Relaxed surfaces of Li2Mg2Al2Hg3S9 (Cm)

Miller indices refer to the conventional cell with roughly a = 13.1 Å, b = 11.9 Å, c = 5.6 Å, beta = 115.5°. A slab's termination, or an adsorbate's site, needn't be the most stable one. Unless it was free, the lattice is the bulk crystal's, which may come from another functional.

A (100) slab (4 Al, 6 Hg, 4 Li, 4 Mg and 18 S atoms), relaxed in r2SCAN+rVV10 with the first 12 atoms held:
36
Lattice="5.634 0 0 0 11.9224 0 0 0 24.4998" pbc="T T F"
S 4.245 5.961 11.14
Al 5.575 0 11.433
S 4.359 1.885 11.375
Li 5.58 3.981 11.369
Li 5.58 7.942 11.369
S 4.359 10.038 11.375
Hg 2.659 5.961 13.067
S 1.197 0 13.364
S 1.219 3.938 13.369
S 1.219 7.984 13.369
Hg 2.895 2.126 13.458
Hg 2.895 9.797 13.458
S 3.952 2.074 7.278
S 3.952 9.848 7.278
S 3.938 5.961 7.41
Hg 5.08 0 7.852
Hg 5.333 3.947 8.047
Hg 5.333 7.976 8.047
Al 2.867 5.961 9.395
Mg 2.834 1.997 9.465
Mg 2.834 9.925 9.465
S 1.348 0 9.604
S 1.586 4.092 9.576
S 1.586 7.83 9.576
S 4.276 5.961 15.345
Al 0.046 0 15.418
S 4.372 1.859 15.45
S 4.372 10.064 15.45
Mg 0.068 3.911 15.526
Mg 0.068 8.011 15.526
Al 2.54 5.961 16.747
S 1.319 0 17.143
Li 2.622 1.915 17.11
Li 2.622 10.007 17.11
S 1.646 4.093 17.335
S 1.646 7.829 17.335

A (010) slab (4 Al, 6 Hg, 4 Li, 4 Mg and 18 S atoms), relaxed in r2SCAN+rVV10 with the first 12 atoms held:
36
Lattice="5.634 0 0 0.0566 11.8133 0 0 0 24.5323" pbc="T T F"
S 4.377 0.132 11.149
S 4.415 7.843 11.17
Li 2.791 1.93 11.266
S 4.064 3.93 11.308
Mg 2.838 5.998 11.261
Hg 2.952 9.926 11.411
Hg 0.107 4.02 13.121
S 1.275 9.837 13.224
Mg 5.627 0.091 13.272
Li 5.636 7.837 13.266
S 1.57 1.936 13.362
S 1.589 6.039 13.384
S 4.087 3.926 6.898
S 4.431 0.163 7.352
S 4.459 7.815 7.368
Li 2.86 1.987 7.451
Mg 3.074 5.866 7.671
Hg 3.27 9.957 7.839
Hg 5.182 3.59 9.045
Al 5.607 0.096 9.241
S 1.375 1.811 9.326
S 1.327 6.047 9.326
Al 5.637 7.868 9.279
S 1.189 9.858 9.285
S 4.115 0.141 15.206
S 3.977 3.952 15.247
S 4.22 7.718 15.206
Al 2.792 1.962 15.254
Al 2.818 6.003 15.291
Hg 2.394 9.497 15.487
Hg 0.424 4.051 16.694
Mg 0.285 11.773 16.861
Li 0.071 7.894 17.081
S 1.614 1.908 17.164
S 1.642 6.07 17.18
S 1.298 9.832 17.634

A (132) slab (12 Al, 18 Hg, 12 Li, 12 Mg and 54 S atoms), relaxed in r2SCAN+rVV10 with the first 36 atoms held:
108
Lattice="11.93 0 0 -0.0683 16.7838 0 0 0 24.5476" pbc="T T F"
S 9.848 4.008 11.123
S 6.019 9.73 11.133
S 9.938 15.346 11.128
S 2.066 4.107 11.163
Mg 7.841 5.451 11.223
Al 7.868 11.101 11.227
Mg 11.783 11.063 11.211
Hg 3.703 11.158 11.22
S 5.611 15.308 11.247
Li 3.939 5.556 11.26
Hg 0.181 5.744 11.321
S 9.703 9.815 11.341
Al 3.847 16.719 11.282
Li 11.854 16.736 11.267
S 5.852 4.075 11.443
S 1.781 9.538 11.37
S 1.975 15.503 11.431
Hg 7.796 16.557 11.358
S 4.051 1.321 13.115
S 7.97 6.937 13.109
S 7.811 12.382 13.105
S 0.029 12.481 13.145
Hg 1.735 2.749 13.201
Al 5.9 2.691 13.209
Mg 9.815 2.653 13.193
S 3.643 6.899 13.228
Li 9.886 8.327 13.248
Mg 5.805 13.825 13.205
Li 1.903 13.931 13.242
S 7.735 1.405 13.323
Hg 5.828 8.147 13.34
Al 1.879 8.309 13.263
Hg 10.075 14.118 13.302
S 11.743 1.128 13.352
S 0.007 7.094 13.413
S 3.815 12.449 13.425
S 1.935 15.308 6.885
S 5.867 3.995 6.972
S 10.073 9.738 6.979
S 1.945 4.011 7.192
S 1.762 9.741 7.155
S 9.745 15.317 7.245
S 6.065 15.482 7.252
S 9.805 3.948 7.356
Li 7.799 5.201 7.445
S 5.845 9.495 7.351
Li 3.98 16.596 7.354
Mg 11.847 5.087 7.685
Mg 3.815 10.784 7.727
Al 11.877 10.751 7.73
Hg 0.066 16.547 7.741
Hg 3.984 5.344 7.799
Hg 7.981 10.728 7.772
Al 7.906 16.375 7.781
Hg 5.731 2.882 9.129
S -0.015 6.994 9.126
Li 5.874 14.046 9.144
S 8.034 1.361 9.174
Mg 1.947 2.689 9.195
Al 9.872 2.764 9.195
S 7.64 6.888 9.208
Li 1.912 8.359 9.202
S 11.861 12.421 9.16
S 3.989 12.595 9.212
Mg 9.843 13.858 9.21
Hg 2.238 14.481 9.163
Hg 9.78 8.213 9.325
Al 5.888 8.315 9.279
S 3.844 1.139 9.388
S 11.739 1.509 9.449
S 3.976 7.191 9.46
S 7.804 12.53 9.483
S 5.852 3.981 15.091
S 10.037 4.195 15.057
S 1.993 9.625 15.112
S 9.852 9.639 15.216
S 5.737 9.835 15.247
Al 3.799 10.992 15.154
Mg 7.874 11.081 15.246
S 5.988 15.162 15.238
S 1.598 15.325 15.205
Mg 3.925 5.535 15.274
Hg 8.002 5.759 15.305
Hg 3.884 16.343 15.302
Al 11.713 16.705 15.281
S 1.899 4.109 15.427
Li 11.88 5.638 15.419
Hg 11.787 11.498 15.418
S 9.864 15.468 15.405
Li 7.786 16.694 15.46
Al 1.868 2.264 16.612
Hg 9.154 2.612 16.562
Al 9.808 8.084 16.735
Mg 5.761 2.317 16.854
Hg 5.899 13.08 16.892
Mg 1.674 13.557 16.853
S 11.914 1.277 17.074
Hg 1.905 7.478 17.123
Li 5.862 8.301 17.071
S 3.625 12.175 17.078
Li 9.876 13.739 17.114
S 3.668 1.286 17.347
S 4.129 6.733 17.332
S 8.074 12.267 17.308
S 7.956 7.115 17.391
S 11.527 6.972 17.497
S 7.674 1.164 17.608
S 11.757 12.395 17.658

A (53-2) slab (12 Al, 18 Hg, 12 Li, 12 Mg and 54 S atoms), relaxed in r2SCAN+rVV10 with the first 36 atoms held:
108
Lattice="11.8898 0 0 0.149 16.7833 0 0 0 24.7573" pbc="T T F"
Hg 3.965 5.813 11.137
S 10.057 1.407 11.248
S 2.2 12.567 11.248
Li 3.966 0.023 11.349
S 6.149 7.023 11.284
S 1.884 7.183 11.29
Al 11.877 0.006 11.402
Mg 8.021 5.521 11.432
Li 0.059 5.627 11.356
Mg 4.119 11.133 11.444
Al 8.067 11.171 11.382
S 6.201 12.469 11.42
S 9.845 12.539 11.437
Hg 7.985 16.628 11.431
S 1.89 1.218 11.509
S 5.885 1.494 11.539
S 9.99 6.987 11.633
Hg 0.147 11.229 11.569
Hg 2.044 14.213 13.125
S 0.129 4.184 13.236
S 8.136 9.807 13.236
Li 2.045 8.423 13.338
Li 10.028 14.027 13.344
S 4.228 15.423 13.272
S 11.853 15.582 13.278
Mg 2.049 2.749 13.432
Al 5.997 2.787 13.37
S 4.131 4.085 13.408
S 7.775 4.155 13.425
Hg 5.915 8.244 13.419
Al 9.956 8.405 13.391
Mg 6.1 13.921 13.42
S 11.859 9.618 13.497
S 3.964 9.894 13.527
Hg 9.967 2.846 13.558
S 8.069 15.387 13.621
S 6.106 12.47 7.01
Hg 7.881 6.898 7.093
S 10.206 7.325 7.112
S 5.66 7.385 7.065
S 2.27 1.327 7.187
S 1.965 12.529 7.187
S 5.893 1.327 7.483
S 9.897 1.685 7.452
Li 4.032 5.809 7.518
S 2.047 7.142 7.499
S 10.253 12.487 7.49
Li 7.989 0.294 7.632
Hg 4.071 11.339 7.836
Mg 8.096 11.435 7.807
Hg 0.068 0.478 7.895
Mg 0.084 5.89 7.859
Al 0.257 11.469 7.943
Al 4.057 0.329 7.988
Hg 6.153 14.048 8.965
S 4.131 4.179 9.242
Li 5.959 8.308 9.236
Li 2.137 13.963 9.24
S 0.257 9.739 9.316
S 4.051 15.407 9.35
S 8.219 15.396 9.269
Mg 6.116 2.79 9.427
Al 9.939 2.814 9.37
S 11.799 4.124 9.448
S 8.152 4.153 9.428
Al 2.118 8.305 9.361
Hg 2.124 2.773 9.508
Hg 9.893 8.163 9.453
Mg 10.13 13.98 9.482
S 3.977 9.583 9.569
S 7.92 9.849 9.56
S 0.224 15.39 9.623
S 2.171 6.865 15.129
S 5.965 1.381 15.177
Hg 11.786 5.652 15.267
S 9.814 7.194 15.276
Al 7.806 0.031 15.372
S 2.015 1.391 15.442
Al 4.039 11.22 15.363
S 2.128 12.468 15.351
S 5.855 12.547 15.407
S 10.081 12.768 15.366
S 9.77 1.184 15.454
Mg 4.086 5.49 15.483
Li 8.058 5.581 15.542
Mg 11.868 11.173 15.517
Li 0.196 16.743 15.469
S 6.042 6.973 15.649
Hg 4.11 15.962 15.62
Hg 8.18 11.344 15.789
Hg 1.421 8.49 16.668
Al 2.006 3.055 16.816
Al 5.949 8.861 16.803
Hg 6.214 3.183 16.967
Mg 9.957 2.956 17.073
Hg 10 14.864 17.097
Li 9.916 8.667 17.195
S 4.063 9.888 17.181
Mg 2.076 14.09 17.186
Li 5.946 14.067 17.295
S 7.718 15.675 17.253
S 0.171 4.091 17.438
S 3.846 4.08 17.47
S 7.782 9.68 17.595
S 11.847 10.007 17.645
S 0.308 15.567 17.576
S 8.162 4.359 17.654
S 4.018 15.284 17.878
